Relaxed surfaces of BeCdSi2P4 (I-4)

Miller indices refer to the conventional cell with roughly a = 5.4 Å, c = 10.5 Å. A slab's termination, or an adsorbate's site, needn't be the most stable one. Unless it was free, the lattice is the bulk crystal's, which may come from another functional.

A (110) slab (3 Be, 3 Cd, 12 P and 6 Si atoms), relaxed in r2SCAN with the first 8 atoms held:
24
Lattice="6.4681 0 0 -2.0004 6.1509 0 0 0 24.0674" pbc="T T F"
P 4.336 3.933 10.991
Be 0 0 11.147
Si 2.234 3.075 11.147
P 2.069 0.811 11.303
Si 3.234 0 13.048
P 5.408 0.577 13.019
Cd -1 3.075 13.048
P 1.357 3.905 13.076
P 2.039 0.893 6.834
P 4.441 3.839 7.342
Be 2.421 2.823 7.756
Si -1.632 6.051 7.78
Cd 3.097 0.052 9.061
Si 5.454 3.068 9.2
P 5.498 0.813 9.32
P 1.161 3.681 9.255
P 2.086 0.876 14.778
Si 4.467 6.148 14.947
Be 2.195 3.078 14.988
P 4.29 3.883 15.197
Si -0.578 2.928 16.372
Cd 1.419 5.971 16.585
P 5.714 0.8 16.888
P 1.348 3.549 17.01

A (102) slab (6 Be, 6 Cd, 24 P and 12 Si atoms), relaxed in r2SCAN with the first 16 atoms held:
48
Lattice="5.3756 0 0 0 15.0046 0 0 0 24.0674" pbc="T T F"
P 1.213 13.015 10.94
Si 0 3.651 11.082
P 1.474 5.384 11.065
Cd 0 7.402 11.082
P 1.434 9.448 11.071
Be 0 11.153 11.082
Si 0 14.904 11.082
P 1.254 1.759 11.253
P 3.901 3.587 12.815
P 4.122 0.02 12.945
P 4.162 10.961 12.94
Be 2.688 1.725 12.957
Si 2.688 5.476 12.957
Si 2.688 9.227 12.957
Cd 2.688 12.978 12.957
P 3.942 7.335 13.128
P 1.086 1.857 6.875
P 1.722 13.433 7.145
P 1.446 9.129 7.3
P 1.444 5.533 7.356
Cd 0.305 11.431 7.539
Be 0.371 14.994 7.731
Si 0.345 3.643 7.763
Si 0.335 7.355 7.969
Cd 2.558 1.817 9.021
P 3.821 7.401 9.058
Si 2.634 13.096 9.124
P 4.092 3.849 9.243
Be 2.708 5.539 9.222
Si 2.667 9.37 9.173
P 4.126 14.841 9.198
P 3.936 11.21 9.324
P 1.41 1.557 14.741
P 1.217 9.17 14.745
P 1.395 5.585 14.81
Si 0.016 14.762 14.819
Be 5.356 7.352 14.86
Si 5.3 11.053 14.932
Cd 5.286 3.55 14.97
P 1.25 12.905 15.014
Si 2.997 1.613 16.229
Be 3.03 12.937 16.19
Si 3.099 5.407 16.261
Cd 3.083 9.043 16.47
P 4.127 14.794 16.689
P 4.181 11.261 16.807
P 4.449 6.939 16.878
P 3.774 3.461 17.132

A (103) slab (8 Be, 8 Cd, 32 P and 16 Si atoms), relaxed in r2SCAN with the first 22 atoms held:
64
Lattice="9.9815 0 0 2.8951 10.3541 0 0 0 26.0861" pbc="T T F"
P 6.731 4.96 11.17
P 8.179 10.137 11.17
Cd 7.583 0.671 11.58
Cd 9.031 5.848 11.58
P 10.58 3.926 11.968
P 12.028 9.103 11.968
Be 2.593 4.857 12.311
Be 4.04 10.034 12.311
P 4.052 3.189 12.535
P 5.499 8.366 12.535
Si 6.136 3.866 13.043
Si 7.583 9.043 13.043
P 7.522 2.176 13.573
P 8.97 7.353 13.573
Si 9.679 2.875 13.775
Si 11.127 8.052 13.775
P 0.941 0.997 14.096
P 2.389 6.174 14.096
Cd 3.241 1.885 14.506
Cd 4.688 7.062 14.506
P 6.237 5.14 14.894
P 7.685 10.317 14.894
P 9.183 9.851 7.543
Si 4.521 0.738 7.861
P 7.289 5.55 7.986
P 10.759 3.835 8.13
P 2.639 9.053 8.202
Cd 5.143 9.776 8.433
Si 8.154 0.229 8.487
Si 9.407 5.54 8.598
Cd 3.105 4.423 8.807
P 6.607 7.493 8.947
P 4.887 2.635 9.007
Be 6.789 3.779 9.364
Be 8.344 8.78 9.419
P 8.309 2.134 9.555
P 9.939 7.338 9.685
Si 10.461 2.675 10.088
Si 12.087 7.907 10.081
P 1.863 0.915 10.547
P 3.396 6.145 10.579
Si 3.997 1.663 10.892
Si 5.559 6.839 10.853
Be 6.807 0.856 15.239
Be 8.19 6.049 15.249
P 9.714 4.446 15.488
P 11.12 9.547 15.502
Si 0.319 0.002 16.054
Si 1.815 5.211 16.083
P 4.568 8.622 16.416
P 3.249 3.484 16.546
Si 5.411 4.183 16.746
Si 6.726 9.125 16.666
P 6.631 2.233 17.079
P 7.629 7.082 17.112
Cd 9.057 2.831 17.283
Be 2.564 1.749 17.615
Be 4.036 6.973 17.611
Cd 10.178 8.253 17.633
P 1.97 6.413 17.922
P 0.582 1.052 17.974
Si 6.027 0.345 18.062
P 5.896 5.941 18.144
P 3.877 0.225 18.377
